Relaxed structures from a DFT study of the reaction AsH2C(CH3)3(g) → AsHC(CH3)3* + H* (dissociative adsorption) at the two atoms of one dimer (bare Ge and bare Ge) on otherwise H-covered Si(001)-2×1

They can include metastable forms and reference structures, such as a clean host or a free molecule. Learned potentials proposed many of the starting structures, and made any amorphous part.

A slab (AsC4Ge2H57Si110), relaxed in r2SCAN+rVV10 with the first 64 atoms held:
174
Lattice="15.3748 0 0 0 15.3748 0 0 0 27.5" pbc="T T F"
H 1.922 0.789 6
H 5.766 0.789 6
H 9.609 0.789 6
H 13.453 0.789 6
H 1.922 3.055 6
H 5.766 3.055 6
H 9.609 3.055 6
H 13.453 3.055 6
H 1.922 4.633 6
H 5.766 4.633 6
H 9.609 4.633 6
H 13.453 4.633 6
H 1.922 6.899 6
H 5.766 6.899 6
H 9.609 6.899 6
H 13.453 6.899 6
H 1.922 8.476 6
H 5.766 8.476 6
H 9.609 8.476 6
H 13.453 8.476 6
H 1.922 10.742 6
H 5.766 10.742 6
H 9.609 10.742 6
H 13.453 10.742 6
H 1.922 12.32 6
H 5.766 12.32 6
H 9.609 12.32 6
H 13.453 12.32 6
H 1.922 14.586 6
H 5.766 14.586 6
H 9.609 14.586 6
H 13.453 14.586 6
Si 1.922 1.922 6.968
Si 5.766 1.922 6.968
Si 9.609 1.922 6.968
Si 13.453 1.922 6.968
Si 1.922 5.766 6.968
Si 5.766 5.766 6.968
Si 9.609 5.766 6.968
Si 13.453 5.766 6.968
Si 1.922 9.609 6.968
Si 5.766 9.609 6.968
Si 9.609 9.609 6.968
Si 13.453 9.609 6.968
Si 1.922 13.453 6.968
Si 5.766 13.453 6.968
Si 9.609 13.453 6.968
Si 13.453 13.453 6.968
Si 0 1.922 8.327
Si 3.844 1.922 8.327
Si 7.687 1.922 8.327
Si 11.531 1.922 8.327
Si 0 5.766 8.327
Si 3.844 5.766 8.327
Si 7.687 5.766 8.327
Si 11.531 5.766 8.327
Si 0 9.609 8.327
Si 3.844 9.609 8.327
Si 7.687 9.609 8.327
Si 11.531 9.609 8.327
Si 0 13.453 8.327
Si 3.844 13.453 8.327
Si 7.687 13.453 8.327
Si 11.531 13.453 8.327
Si 3.876 0 9.683
Si 7.656 0 9.682
Si 11.569 -0.001 9.679
Si 15.343 0 9.682
Si 3.873 3.843 9.683
Si 7.659 3.845 9.687
Si 11.562 3.845 9.686
Si 15.337 3.845 9.686
Si 3.874 7.686 9.685
Si 7.659 7.687 9.685
Si 11.563 7.685 9.688
Si 15.335 7.687 9.686
Si 3.874 11.532 9.681
Si 7.661 11.531 9.685
Si 11.569 11.533 9.681
Si 15.338 11.531 9.685
Si 9.615 15.372 10.949
Si 1.923 0 10.958
Si 1.919 3.845 10.958
Si 9.61 3.854 10.969
Si 1.918 7.687 10.957
Si 9.608 7.684 10.967
Si 1.92 11.532 10.956
Si 9.619 11.53 10.957
Si 5.766 -0.001 11.122
Si 13.457 -0.001 11.123
Si 5.764 3.84 11.12
Si 13.448 3.851 11.131
Si 5.767 7.684 11.121
Si 13.45 7.688 11.135
Si 5.765 11.536 11.116
Si 13.451 11.525 11.13
Si 1.922 1.923 12.274
Si 9.622 1.917 12.261
Si 1.913 5.766 12.277
Si 9.632 5.772 12.304
Si 1.914 9.61 12.271
Si 9.656 9.61 12.274
Si 1.922 13.452 12.274
Si 9.618 13.454 12.268
Si 5.766 1.92 12.522
Si 13.454 1.921 12.52
Si 5.755 5.761 12.523
Si 13.42 5.768 12.542
Si 5.759 9.611 12.51
Si 13.425 9.609 12.539
Si 5.767 13.453 12.525
Si 13.452 13.452 12.523
Si 7.806 1.904 13.744
Si 7.804 9.656 13.709
Si 0.107 1.921 13.765
Si 3.736 1.921 13.766
Si 11.428 1.921 13.763
Si 7.779 5.719 13.767
Si 0.092 5.765 13.762
Si 3.729 5.764 13.771
Si 11.415 5.849 13.83
Si 11.419 9.528 13.821
Si 0.096 9.611 13.758
Si 3.733 9.614 13.76
Si 11.426 13.449 13.767
Si 0.108 13.452 13.765
Si 3.737 13.454 13.766
Si 7.802 13.458 13.758
Ge 8.583 7.698 14.867
Si 0.717 0 14.984
Si 3.125 0 14.985
Si 10.822 -0.001 14.981
Si 0.709 3.846 14.983
Si 3.118 3.841 14.986
Si 8.442 3.804 14.965
Si 10.848 3.86 14.964
Si 0.699 7.689 14.978
Si 3.106 7.693 14.971
Si 0.714 11.528 14.983
Si 3.123 11.532 14.982
Si 8.431 11.542 14.966
Si 10.841 11.509 14.966
Si 8.415 15.373 14.98
Ge 11.08 7.693 15.44
H 0.185 0 16.38
H 3.661 0 16.38
H 7.87 0.006 16.371
H 11.35 0.002 16.378
H 0.181 3.842 16.381
H 3.652 3.84 16.383
H 7.907 3.751 16.359
H 11.339 3.822 16.377
H 0.182 7.691 16.38
H 3.626 7.712 16.376
H 0.186 11.529 16.38
H 3.662 11.524 16.377
H 7.871 11.525 16.354
H 11.337 11.541 16.376
H 6.284 5.295 16.796
H 5.953 8.708 16.796
As 7.308 8.075 16.985
H 4.98 6.196 17.585
H 8.722 5.546 17.718
C 5.945 5.712 17.746
H 7.974 9.164 17.781
C 6.964 6.674 18.349
H 5.791 4.876 18.434
C 8.301 5.993 18.62
H 9.035 6.691 19.03
H 8.153 5.192 19.35
H 5.482 7.876 19.402
C 6.413 7.343 19.601
H 7.128 8.04 20.041
H 6.199 6.57 20.347

A slab (AsC4Ge2H57Si110), relaxed in r2SCAN+rVV10 with the first 64 atoms held:
174
Lattice="15.3748 0 0 0 15.3748 0 0 0 27.5" pbc="T T F"
H 1.922 0.789 6
H 5.766 0.789 6
H 9.609 0.789 6
H 13.453 0.789 6
H 1.922 3.055 6
H 5.766 3.055 6
H 9.609 3.055 6
H 13.453 3.055 6
H 1.922 4.633 6
H 5.766 4.633 6
H 9.609 4.633 6
H 13.453 4.633 6
H 1.922 6.899 6
H 5.766 6.899 6
H 9.609 6.899 6
H 13.453 6.899 6
H 1.922 8.476 6
H 5.766 8.476 6
H 9.609 8.476 6
H 13.453 8.476 6
H 1.922 10.742 6
H 5.766 10.742 6
H 9.609 10.742 6
H 13.453 10.742 6
H 1.922 12.32 6
H 5.766 12.32 6
H 9.609 12.32 6
H 13.453 12.32 6
H 1.922 14.586 6
H 5.766 14.586 6
H 9.609 14.586 6
H 13.453 14.586 6
Si 1.922 1.922 6.968
Si 5.766 1.922 6.968
Si 9.609 1.922 6.968
Si 13.453 1.922 6.968
Si 1.922 5.766 6.968
Si 5.766 5.766 6.968
Si 9.609 5.766 6.968
Si 13.453 5.766 6.968
Si 1.922 9.609 6.968
Si 5.766 9.609 6.968
Si 9.609 9.609 6.968
Si 13.453 9.609 6.968
Si 1.922 13.453 6.968
Si 5.766 13.453 6.968
Si 9.609 13.453 6.968
Si 13.453 13.453 6.968
Si 0 1.922 8.327
Si 3.844 1.922 8.327
Si 7.687 1.922 8.327
Si 11.531 1.922 8.327
Si 0 5.766 8.327
Si 3.844 5.766 8.327
Si 7.687 5.766 8.327
Si 11.531 5.766 8.327
Si 0 9.609 8.327
Si 3.844 9.609 8.327
Si 7.687 9.609 8.327
Si 11.531 9.609 8.327
Si 0 13.453 8.327
Si 3.844 13.453 8.327
Si 7.687 13.453 8.327
Si 11.531 13.453 8.327
Si 3.879 0 9.685
Si 7.656 0 9.684
Si 11.565 0 9.683
Si 15.344 0 9.683
Si 3.877 3.843 9.684
Si 7.656 3.844 9.686
Si 11.561 3.842 9.682
Si 15.34 3.842 9.68
Si 3.877 7.687 9.686
Si 7.659 7.687 9.686
Si 11.561 7.687 9.687
Si 15.337 7.687 9.683
Si 3.877 11.531 9.684
Si 7.657 11.531 9.686
Si 11.562 11.533 9.681
Si 15.34 11.533 9.68
Si 1.923 0 10.959
Si 9.611 0.001 10.958
Si 1.92 3.841 10.953
Si 9.609 3.848 10.963
Si 1.919 7.687 10.956
Si 9.606 7.687 10.97
Si 1.921 11.533 10.954
Si 9.611 11.529 10.961
Si 5.768 0 11.129
Si 13.455 0 11.122
Si 5.766 3.843 11.128
Si 13.451 3.842 11.117
Si 5.77 7.687 11.128
Si 13.452 7.687 11.127
Si 5.766 11.531 11.128
Si 13.452 11.533 11.117
Si 1.922 1.922 12.274
Si 9.615 1.923 12.273
Si 1.913 5.762 12.268
Si 9.637 5.766 12.29
Si 1.914 9.612 12.269
Si 9.639 9.611 12.287
Si 1.922 13.452 12.274
Si 9.615 13.453 12.273
Si 5.769 1.923 12.533
Si 13.452 1.921 12.52
Si 5.761 5.767 12.533
Si 13.428 5.755 12.517
Si 5.761 9.607 12.533
Si 13.429 9.619 12.516
Si 5.769 13.452 12.532
Si 13.452 13.453 12.519
Si 0.086 5.756 13.744
Si 0.086 9.618 13.744
Si 0.106 1.921 13.764
Si 3.735 1.922 13.77
Si 7.804 1.917 13.77
Si 11.428 1.925 13.766
Si 7.797 5.719 13.766
Si 3.723 5.763 13.766
Si 11.431 5.831 13.797
Si 11.432 9.544 13.796
Si 3.724 9.61 13.768
Si 7.8 9.656 13.761
Si 0.106 13.453 13.763
Si 3.735 13.452 13.769
Si 7.804 13.459 13.769
Si 11.428 13.451 13.766
Ge 8.65 7.688 14.846
Si 0.714 0 14.983
Si 3.122 0 14.987
Si 8.418 0 14.989
Si 10.826 0 14.982
Si 0.706 3.847 14.98
Si 3.115 3.843 14.987
Si 8.443 3.825 14.993
Si 10.853 3.865 14.968
Si 0.665 7.687 14.952
Si 3.061 7.685 14.956
Si 0.706 11.527 14.98
Si 3.115 11.531 14.987
Si 8.444 11.55 14.989
Si 10.854 11.509 14.966
Ge 11.145 7.688 15.37
H 0.18 -0.001 16.378
H 3.656 0 16.382
H 7.881 -0.001 16.383
H 11.358 0 16.378
H 0.172 3.848 16.375
H 7.898 3.839 16.388
H 11.364 3.839 16.373
H 3.65 3.851 16.383
H 0.149 7.687 16.354
H 3.519 7.682 16.373
H 0.173 11.525 16.375
H 3.65 11.527 16.383
H 7.901 11.536 16.385
H 11.363 11.536 16.372
H 5.514 9.024 16.623
H 5.515 6.394 16.781
As 8.107 7.744 17.279
C 5.64 9.043 17.708
C 5.639 6.508 17.86
H 8.857 8.903 17.875
H 8.832 6.617 17.963
H 6.179 9.956 17.974
H 6.174 5.634 18.239
C 6.36 7.801 18.222
H 4.643 9.1 18.153
H 4.64 6.509 18.305
C 6.615 7.892 19.721
H 7.162 8.799 19.985
H 7.171 7.029 20.094
H 5.654 7.919 20.244

A slab (AsC4Ge2H57Si110), relaxed in r2SCAN+rVV10 with the first 64 atoms held:
174
Lattice="15.3748 0 0 0 15.3748 0 0 0 27.5" pbc="T T F"
H 1.922 0.789 6
H 5.766 0.789 6
H 9.609 0.789 6
H 13.453 0.789 6
H 1.922 3.055 6
H 5.766 3.055 6
H 9.609 3.055 6
H 13.453 3.055 6
H 1.922 4.633 6
H 5.766 4.633 6
H 9.609 4.633 6
H 13.453 4.633 6
H 1.922 6.899 6
H 5.766 6.899 6
H 9.609 6.899 6
H 13.453 6.899 6
H 1.922 8.476 6
H 5.766 8.476 6
H 9.609 8.476 6
H 13.453 8.476 6
H 1.922 10.742 6
H 5.766 10.742 6
H 9.609 10.742 6
H 13.453 10.742 6
H 1.922 12.32 6
H 5.766 12.32 6
H 9.609 12.32 6
H 13.453 12.32 6
H 1.922 14.586 6
H 5.766 14.586 6
H 9.609 14.586 6
H 13.453 14.586 6
Si 1.922 1.922 6.968
Si 5.766 1.922 6.968
Si 9.609 1.922 6.968
Si 13.453 1.922 6.968
Si 1.922 5.766 6.968
Si 5.766 5.766 6.968
Si 9.609 5.766 6.968
Si 13.453 5.766 6.968
Si 1.922 9.609 6.968
Si 5.766 9.609 6.968
Si 9.609 9.609 6.968
Si 13.453 9.609 6.968
Si 1.922 13.453 6.968
Si 5.766 13.453 6.968
Si 9.609 13.453 6.968
Si 13.453 13.453 6.968
Si 0 1.922 8.327
Si 3.844 1.922 8.327
Si 7.687 1.922 8.327
Si 11.531 1.922 8.327
Si 0 5.766 8.327
Si 3.844 5.766 8.327
Si 7.687 5.766 8.327
Si 11.531 5.766 8.327
Si 0 9.609 8.327
Si 3.844 9.609 8.327
Si 7.687 9.609 8.327
Si 11.531 9.609 8.327
Si 0 13.453 8.327
Si 3.844 13.453 8.327
Si 7.687 13.453 8.327
Si 11.531 13.453 8.327
Si 3.878 0 9.685
Si 7.656 0 9.684
Si 11.565 0 9.683
Si 15.343 0 9.683
Si 3.877 3.843 9.684
Si 7.657 3.844 9.686
Si 11.562 3.842 9.681
Si 15.34 3.842 9.681
Si 3.877 7.687 9.687
Si 7.659 7.687 9.687
Si 11.561 7.687 9.687
Si 15.337 7.687 9.683
Si 3.877 11.531 9.684
Si 7.657 11.531 9.686
Si 11.561 11.532 9.682
Si 15.34 11.533 9.681
Si 1.923 0 10.958
Si 9.611 -0.001 10.958
Si 1.921 3.842 10.954
Si 9.61 3.847 10.961
Si 1.919 7.688 10.956
Si 9.607 7.687 10.97
Si 1.921 11.533 10.954
Si 9.61 11.527 10.963
Si 5.768 0 11.129
Si 13.455 0 11.122
Si 5.767 3.843 11.127
Si 13.452 3.842 11.118
Si 5.77 7.687 11.128
Si 13.452 7.687 11.127
Si 5.766 11.531 11.128
Si 13.451 11.533 11.117
Si 1.922 1.923 12.274
Si 9.615 1.922 12.272
Si 1.913 5.763 12.269
Si 9.639 5.764 12.288
Si 1.914 9.613 12.269
Si 9.638 9.609 12.29
Si 1.922 13.452 12.274
Si 9.615 13.452 12.273
Si 5.769 1.923 12.532
Si 13.453 1.921 12.519
Si 5.761 5.767 12.533
Si 13.428 5.756 12.517
Si 5.761 9.608 12.533
Si 13.428 9.619 12.517
Si 5.769 13.451 12.533
Si 13.452 13.453 12.519
Si 0.086 5.757 13.745
Si 0.086 9.619 13.744
Si 0.106 1.922 13.763
Si 3.735 1.922 13.769
Si 7.804 1.916 13.769
Si 11.428 1.924 13.765
Si 7.8 5.719 13.762
Si 3.724 5.764 13.768
Si 11.432 5.832 13.797
Si 11.432 9.544 13.798
Si 3.724 9.611 13.768
Si 7.798 9.656 13.765
Si 0.106 13.453 13.763
Si 3.735 13.453 13.769
Si 7.804 13.458 13.77
Si 11.428 13.45 13.766
Ge 8.65 7.687 14.847
Si 0.714 0 14.983
Si 3.122 0 14.987
Si 8.418 0 14.989
Si 10.826 0 14.982
Si 0.706 3.848 14.98
Si 3.115 3.843 14.986
Si 8.445 3.824 14.989
Si 10.854 3.865 14.966
Si 0.665 7.688 14.953
Si 3.061 7.688 14.957
Si 0.706 11.528 14.98
Si 3.115 11.532 14.986
Si 10.854 11.51 14.968
Si 8.444 11.55 14.993
Ge 11.144 7.688 15.372
H 0.18 0 16.378
H 3.656 0.001 16.382
H 7.881 0.001 16.383
H 11.358 0.002 16.378
H 0.173 3.848 16.376
H 3.65 3.847 16.383
H 7.902 3.835 16.385
H 11.363 3.838 16.373
H 0.153 7.69 16.356
H 3.517 7.687 16.374
H 0.173 11.526 16.375
H 3.65 11.527 16.383
H 7.9 11.537 16.388
H 11.364 11.537 16.373
H 5.526 6.327 16.61
H 5.507 8.959 16.781
As 8.101 7.63 17.28
C 5.651 6.302 17.695
H 8.863 6.481 17.88
C 5.616 8.835 17.861
H 6.2 5.394 17.955
H 8.81 8.768 17.963
H 4.654 6.229 18.138
C 6.353 7.549 18.22
H 4.61 8.811 18.288
H 6.131 9.713 18.257
C 6.604 7.454 19.718
H 7.158 6.551 19.981
H 7.149 8.321 20.097
H 5.641 7.415 20.237
